Relaxed structures from a DFT study of CCN adsorbed on Al-terminated γ-TiAl(110)

They can include metastable forms and reference structures, such as a clean host or a free molecule. Learned potentials proposed many of the starting structures, and made any amorphous part.

A slab (Al48C2NTi36), relaxed in rev-vdW-DF2 with the first 48 atoms held:
87
Lattice="12.1905 0 0 -4.0635 11.2331 0 0 0 22.5" pbc="T T F"
Al 0 1.404 6
Al 4.064 1.404 6
Al 8.127 1.404 6
Al 0 4.212 6
Al 4.064 4.212 6
Al 8.127 4.212 6
Al 0 7.021 6
Al 4.064 7.021 6
Al 8.127 7.021 6
Al 0 9.829 6
Al 4.064 9.829 6
Al 8.127 9.829 6
Ti 2.032 0 7.404
Ti 6.095 0 7.404
Ti 10.159 0 7.404
Ti 2.032 2.808 7.404
Ti 6.095 2.808 7.404
Ti 10.159 2.808 7.404
Ti -2.032 5.617 7.404
Ti 2.032 5.617 7.404
Ti 6.095 5.617 7.404
Ti -2.032 8.425 7.404
Ti 2.032 8.425 7.404
Ti 6.095 8.425 7.404
Al 0 1.404 8.808
Al 4.064 1.404 8.808
Al 8.127 1.404 8.808
Al 0 4.212 8.808
Al 4.064 4.212 8.808
Al 8.127 4.212 8.808
Al 0 7.021 8.808
Al 4.064 7.021 8.808
Al 8.127 7.021 8.808
Al 0 9.829 8.808
Al 4.064 9.829 8.808
Al 8.127 9.829 8.808
Ti 2.032 0 10.212
Ti 6.095 0 10.212
Ti 10.159 0 10.212
Ti 2.032 2.808 10.212
Ti 6.095 2.808 10.212
Ti 10.159 2.808 10.212
Ti -2.032 5.617 10.212
Ti 2.032 5.617 10.212
Ti 6.095 5.617 10.212
Ti -2.032 8.425 10.212
Ti 2.032 8.425 10.212
Ti 6.095 8.425 10.212
Al -0.005 1.405 11.634
Al 4.062 1.395 11.645
Al 0.005 4.229 11.642
Al 4.066 4.216 11.641
Al 8.124 4.199 11.644
Al -0.009 7.019 11.649
Al 4.053 7.011 11.622
Al 8.159 6.99 11.617
Al -0.01 9.833 11.647
Al 4.057 9.847 11.619
Al 8.142 9.847 11.628
Al 8.136 1.396 11.651
Ti 6.099 8.4 12.833
Ti 2.023 2.814 13.036
Ti 2.003 8.441 13.019
Ti 6.067 2.805 13.065
Ti 10.202 2.796 13.058
Ti 2.089 5.649 13.095
Ti 6.06 5.628 13.119
Ti 10.117 5.611 13.078
Ti -2.069 8.427 13.097
Ti -2.08 11.227 13.065
Ti 2.068 11.224 13.105
Ti 6.091 11.184 13.176
Al 0.045 1.435 14.373
Al 4.037 1.377 14.352
Al 8.095 1.465 14.368
Al 0.007 4.247 14.352
Al 4.039 4.173 14.386
Al 8.168 4.183 14.357
Al -0.007 7.028 14.356
Al -0.021 9.828 14.36
Al 8.219 7.004 14.476
Al 3.949 7.056 14.505
Al 4.014 9.846 14.455
Al 8.165 9.836 14.478
N 6.243 7.129 14.553
C 6.085 9.624 14.646
C 5.572 8.319 14.914

A slab (Al48C2NTi36), relaxed in rev-vdW-DF2 with the first 48 atoms held:
87
Lattice="12.1905 0 0 -4.0635 11.2331 0 0 0 22.5" pbc="T T F"
Al 0 1.404 6
Al 4.064 1.404 6
Al 8.127 1.404 6
Al 0 4.212 6
Al 4.064 4.212 6
Al 8.127 4.212 6
Al 0 7.021 6
Al 4.064 7.021 6
Al 8.127 7.021 6
Al 0 9.829 6
Al 4.064 9.829 6
Al 8.127 9.829 6
Ti 2.032 0 7.404
Ti 6.095 0 7.404
Ti 10.159 0 7.404
Ti 2.032 2.808 7.404
Ti 6.095 2.808 7.404
Ti 10.159 2.808 7.404
Ti -2.032 5.617 7.404
Ti 2.032 5.617 7.404
Ti 6.095 5.617 7.404
Ti -2.032 8.425 7.404
Ti 2.032 8.425 7.404
Ti 6.095 8.425 7.404
Al 0 1.404 8.808
Al 4.064 1.404 8.808
Al 8.127 1.404 8.808
Al 0 4.212 8.808
Al 4.064 4.212 8.808
Al 8.127 4.212 8.808
Al 0 7.021 8.808
Al 4.064 7.021 8.808
Al 8.127 7.021 8.808
Al 0 9.829 8.808
Al 4.064 9.829 8.808
Al 8.127 9.829 8.808
Ti 2.032 0 10.212
Ti 6.095 0 10.212
Ti 10.159 0 10.212
Ti 2.032 2.808 10.212
Ti 6.095 2.808 10.212
Ti 10.159 2.808 10.212
Ti -2.032 5.617 10.212
Ti 2.032 5.617 10.212
Ti 6.095 5.617 10.212
Ti -2.032 8.425 10.212
Ti 2.032 8.425 10.212
Ti 6.095 8.425 10.212
Al -0.006 1.409 11.639
Al 4.051 1.374 11.646
Al 8.134 1.415 11.605
Al 0.005 4.228 11.647
Al 4.058 4.171 11.62
Al 8.116 4.229 11.613
Al 4.078 6.988 11.588
Al 8.117 7.041 11.639
Al 4.088 9.843 11.595
Al 0 7.039 11.678
Al -0.004 9.82 11.711
Al 8.108 9.82 11.665
Ti 2.193 8.386 12.946
Ti 6.179 0 13.019
Ti 10.153 0.037 13.039
Ti 6.119 2.784 13.01
Ti 10.102 2.868 13.001
Ti 2.112 5.578 13.05
Ti 6.051 5.586 12.987
Ti 10.094 5.657 13.045
Ti 6.035 8.405 13.023
Ti 2.029 2.758 13.072
Ti -2.121 11.202 13.145
Ti -2.022 8.435 13.213
Al 4.106 1.363 14.348
Al 8.141 1.427 14.345
Al -0.019 4.221 14.343
Al 8.087 4.231 14.348
Al 4.087 9.83 14.348
Al -0.148 1.481 14.366
Al 4.089 4.151 14.355
Al 0.188 6.898 14.436
Al 4.082 6.983 14.362
Al 7.971 6.989 14.352
Al 0.513 9.862 14.537
Al 7.711 9.831 14.556
N -2.605 9.99 14.819
C -1.674 9.236 15.259
C -0.697 8.392 15.351
